Relaxed structures: In(101) on TaN(110) (rock salt structure)

The metal film is strained to fit the substrate, and the learned potential PET-MAD placed it. DFT then relaxed the substrate's upper half and the film's two nearest planes, with the rest of the film rigid.

The substrate's slab alone (48 N and 48 Ta atoms), relaxed in r2SCAN+rVV10:
96
Lattice="0 8.7741 0 -12.4084 0 0 0 0 29.136" pbc="T T F"
N -9.306 2.274 5.5
N -6.204 2.274 5.5
N -3.102 2.274 5.5
N 0 2.274 5.5
N -9.306 6.661 5.5
N -6.204 6.661 5.5
N -3.102 6.661 5.5
N 0 6.661 5.5
Ta -9.306 0.008 5.679
Ta -6.204 0.008 5.679
Ta -3.102 0.008 5.679
Ta 0 0.008 5.679
Ta -9.306 4.395 5.679
Ta -6.204 4.395 5.679
Ta -3.102 4.395 5.679
Ta 0 4.395 5.679
Ta -10.857 2.477 6.866
Ta -7.755 2.477 6.866
Ta -4.653 2.477 6.866
Ta -1.551 2.477 6.866
Ta -10.857 6.864 6.866
Ta -7.755 6.864 6.866
Ta -4.653 6.864 6.866
Ta -1.551 6.864 6.866
N -10.857 0.369 7.075
N -7.755 0.369 7.075
N -4.653 0.369 7.075
N -1.551 0.369 7.075
N -10.857 4.756 7.075
N -7.755 4.756 7.075
N -4.653 4.756 7.075
N -1.551 4.756 7.075
Ta -9.306 0 8.581
Ta -6.204 0 8.581
Ta -3.102 0 8.581
Ta 0 0 8.581
N -9.306 2.193 8.581
N -6.204 2.193 8.581
N -3.102 2.193 8.581
N 0 2.193 8.581
Ta -9.306 4.387 8.581
Ta -6.204 4.387 8.581
Ta -3.102 4.387 8.581
Ta 0 4.387 8.581
N -9.306 6.58 8.581
N -6.204 6.58 8.581
N -3.102 6.58 8.581
N 0 6.58 8.581
Ta -10.856 2.491 10.042
Ta -7.756 2.479 10.033
Ta -4.653 2.491 10.042
Ta -1.552 2.483 10.032
Ta -10.858 6.866 10.034
Ta -7.755 6.878 10.042
Ta -4.652 6.866 10.034
Ta -1.551 6.877 10.041
N -7.755 0.301 10.099
N -1.551 0.302 10.097
N -10.857 4.689 10.1
N -4.653 4.689 10.1
N -10.857 0.281 10.184
N -4.654 0.281 10.184
N -7.755 4.668 10.186
N -1.551 4.67 10.186
N -9.288 2.364 11.61
N -6.222 2.364 11.609
N -3.084 2.365 11.609
N -0.018 2.365 11.608
N -12.392 6.751 11.611
N -9.323 6.75 11.611
N -6.186 6.75 11.611
N -3.119 6.751 11.611
Ta -9.251 0.18 11.873
Ta -6.26 0.18 11.874
Ta -3.048 0.179 11.87
Ta -0.054 0.179 11.87
Ta -12.355 4.566 11.872
Ta -9.36 4.564 11.875
Ta -6.15 4.564 11.874
Ta -3.156 4.566 11.873
N -10.858 0.198 13.023
N -4.652 0.197 13.021
N -7.755 4.575 13.025
N -1.551 4.584 13.025
Ta -7.755 2.154 13.093
Ta -1.551 2.154 13.093
Ta -10.859 2.607 13.071
Ta -4.651 2.61 13.07
Ta -10.857 6.54 13.094
Ta -4.654 6.538 13.096
Ta -7.754 6.999 13.074
Ta -1.551 6.995 13.072
N -7.755 0.19 13.511
N -1.551 0.188 13.506
N -10.857 4.576 13.508
N -4.653 4.576 13.51

The strained film alone (44 In atoms), relaxed in r2SCAN+rVV10:
44
Lattice="0 8.7741 0 -12.4084 0 0 0 0 29.136" pbc="T T F"
In -8.861 2.854 15.391
In -5.707 3.364 15.486
In -7.134 0.361 15.671
In -3.935 0.655 15.744
In -11.899 2.801 15.685
In -2.469 3.462 15.69
In -8.924 5.865 15.699
In -5.838 6.404 15.683
In -2.796 6.568 15.75
In -10.362 8.699 15.734
In -12.168 6.036 15.762
In -11.733 0.965 18.293
In -2.527 1.716 18.334
In -5.984 2.457 18.345
In -9.461 3.351 18.331
In -3.756 4.899 18.308
In -7.14 5.575 18.343
In -1.407 7.423 18.306
In -4.939 8.058 18.345
In -8.354 0.198 18.37
In -0.343 4.238 18.358
In -10.443 6.568 18.38
In -6.279 0.609 20.831
In -9.664 1.406 20.831
In -0.639 2.204 20.831
In -4.024 3.002 20.831
In -7.408 3.799 20.831
In -10.792 4.597 20.831
In -1.767 5.395 20.831
In -5.152 6.192 20.831
In -8.536 6.99 20.831
In -11.92 7.787 20.831
In -2.895 8.585 20.831
In -0.869 0.214 23.53
In -4.253 1.011 23.53
In -7.638 1.809 23.53
In -11.022 2.607 23.53
In -1.997 3.404 23.53
In -5.381 4.202 23.53
In -8.765 4.999 23.53
In -12.15 5.797 23.53
In -3.125 6.595 23.53
In -6.51 7.392 23.53
In -9.894 8.19 23.53

The substrate's slab alone (48 N and 48 Ta atoms), relaxed in r2SCAN+rVV10:
96
Lattice="0 8.7741 0 -12.4084 0 0 0 0 29.136" pbc="T T F"
N -9.306 2.274 5.5
N -6.204 2.274 5.5
N -3.102 2.274 5.5
N 0 2.274 5.5
N -9.306 6.661 5.5
N -6.204 6.661 5.5
N -3.102 6.661 5.5
N 0 6.661 5.5
Ta -9.306 0.008 5.679
Ta -6.204 0.008 5.679
Ta -3.102 0.008 5.679
Ta 0 0.008 5.679
Ta -9.306 4.395 5.679
Ta -6.204 4.395 5.679
Ta -3.102 4.395 5.679
Ta 0 4.395 5.679
Ta -10.857 2.477 6.866
Ta -7.755 2.477 6.866
Ta -4.653 2.477 6.866
Ta -1.551 2.477 6.866
Ta -10.857 6.864 6.866
Ta -7.755 6.864 6.866
Ta -4.653 6.864 6.866
Ta -1.551 6.864 6.866
N -10.857 0.369 7.075
N -7.755 0.369 7.075
N -4.653 0.369 7.075
N -1.551 0.369 7.075
N -10.857 4.756 7.075
N -7.755 4.756 7.075
N -4.653 4.756 7.075
N -1.551 4.756 7.075
Ta -9.306 0 8.581
Ta -6.204 0 8.581
Ta -3.102 0 8.581
Ta 0 0 8.581
N -9.306 2.193 8.581
N -6.204 2.193 8.581
N -3.102 2.193 8.581
N 0 2.193 8.581
Ta -9.306 4.387 8.581
Ta -6.204 4.387 8.581
Ta -3.102 4.387 8.581
Ta 0 4.387 8.581
N -9.306 6.58 8.581
N -6.204 6.58 8.581
N -3.102 6.58 8.581
N 0 6.58 8.581
N -10.857 0.29 10.106
N -7.755 0.29 10.106
N -4.653 0.29 10.106
N -1.55 0.29 10.106
Ta -10.86 2.466 10.07
Ta -7.755 2.466 10.07
Ta -4.655 2.466 10.07
Ta -1.551 2.466 10.07
N -10.857 4.677 10.106
N -7.755 4.677 10.106
N -4.652 4.677 10.106
N -1.551 4.677 10.106
Ta -10.857 6.853 10.07
Ta -7.758 6.853 10.07
Ta -4.653 6.853 10.07
Ta -1.553 6.853 10.07
N -9.307 2.124 11.578
N -6.205 2.124 11.58
N -3.103 2.124 11.578
N 0 2.124 11.58
N -9.307 6.511 11.579
N -6.205 6.511 11.578
N -3.102 6.511 11.579
N 0 6.511 11.578
Ta -9.306 0.014 11.813
Ta -6.204 0.014 11.814
Ta -3.102 0.014 11.813
Ta 0 0.014 11.814
Ta -9.306 4.401 11.813
Ta -6.204 4.401 11.813
Ta -3.102 4.401 11.813
Ta 0 4.401 11.813
Ta -10.857 2.453 12.989
Ta -7.756 2.453 12.989
Ta -4.653 2.453 12.989
Ta -1.552 2.453 12.989
Ta -10.858 6.84 12.989
Ta -7.755 6.84 12.989
Ta -4.654 6.84 12.989
Ta -1.551 6.84 12.989
N -10.857 0.213 13.178
N -7.755 0.213 13.178
N -4.653 0.213 13.178
N -1.551 0.213 13.178
N -10.858 4.6 13.178
N -7.755 4.6 13.178
N -4.653 4.6 13.178
N -1.551 4.6 13.178

The strained film alone (44 In atoms), relaxed in r2SCAN+rVV10:
44
Lattice="0 8.7741 0 -12.4084 0 0 0 0 29.136" pbc="T T F"
In -2.35 0.345 15.692
In -5.734 1.142 15.692
In -9.118 1.94 15.692
In -0.094 2.738 15.692
In -3.478 3.535 15.692
In -6.862 4.333 15.692
In -10.246 5.131 15.692
In -1.222 5.928 15.692
In -4.606 6.726 15.692
In -7.99 7.524 15.692
In -11.374 8.321 15.692
In -0.392 0.788 18.292
In -3.776 1.586 18.292
In -7.161 2.384 18.292
In -10.545 3.181 18.292
In -1.52 3.979 18.292
In -4.904 4.777 18.292
In -8.289 5.574 18.292
In -11.673 6.372 18.292
In -2.648 7.17 18.292
In -6.033 7.967 18.292
In -9.417 8.765 18.292
In -7.421 0.415 20.805
In -10.806 1.213 20.805
In -1.781 2.011 20.805
In -5.165 2.808 20.805
In -8.549 3.606 20.805
In -11.934 4.404 20.805
In -2.909 5.201 20.805
In -6.293 5.999 20.805
In -9.678 6.796 20.805
In -0.653 7.594 20.805
In -4.037 8.392 20.805
In -2.011 0.02 23.505
In -5.395 0.818 23.505
In -8.779 1.616 23.505
In -12.164 2.413 23.505
In -3.139 3.211 23.505
In -6.523 4.009 23.505
In -9.907 4.806 23.505
In -0.883 5.604 23.505
In -4.267 6.402 23.505
In -7.651 7.199 23.505
In -11.035 7.997 23.505
